Relaxed crystal structures

Zn2GeSiN4 (P21), relaxed in HSE06:
{"group": "P2_1", "cell": {"a": 5.346, "b": 5.094, "c": 6.353, "beta": 90.23}, "sites": [["Zn", "2a", 0.0795, 0, 0.372], ["Zn", "2a", 0.4106, 0.5008, 0.8789], ["Ge", "2a", 0.4248, 0.5037, 0.3703], ["Si", "2a", 0.0738, -0.0004, 0.8785], ["N", "2a", 0.0568, 0.3429, 0.904], ["N", "2a", 0.0919, 0.4024, 0.3475], ["N", "2a", 0.3859, 0.9008, 0.8594], ["N", "2a", 0.4371, 0.8654, 0.3888]]}

SrYSi4N7 (P63mc), relaxed in HSE06:
{"group": "P6_3mc", "cell": {"a": 6.006, "c": 9.797}, "sites": [["Sr", "2b", "1/3", "2/3", 0], ["Y", "2b", "1/3", "2/3", 0.3693], ["Si", "2a", 0, 0, 0.446], ["Si", "6c", 0.1737, 0.8263, 0.6788], ["N", "2a", 0, 0, 0.2549], ["N", "6c", 0.1529, 0.8471, 0.506], ["N", "6c", 0.4884, 0.5116, 0.7307]]}

Ba4MgSi2N6 (Fddd), relaxed in HSE06:
{"group": "Fddd", "origin": 2, "cell": {"a": 7.881, "b": 11.324, "c": 20.351}, "sites": [["Ba", "16g", 0.125, 0.125, 0.2935], ["Ba", "16g", 0.125, 0.125, 0.4755], ["Mg", "8a", 0.125, 0.125, 0.125], ["Si", "16e", 0.4672, 0.125, 0.125], ["N", "16f", 0.125, 0.5097, 0.125], ["N", "32h", 0.0855, 0.3705, 0.4433]]}
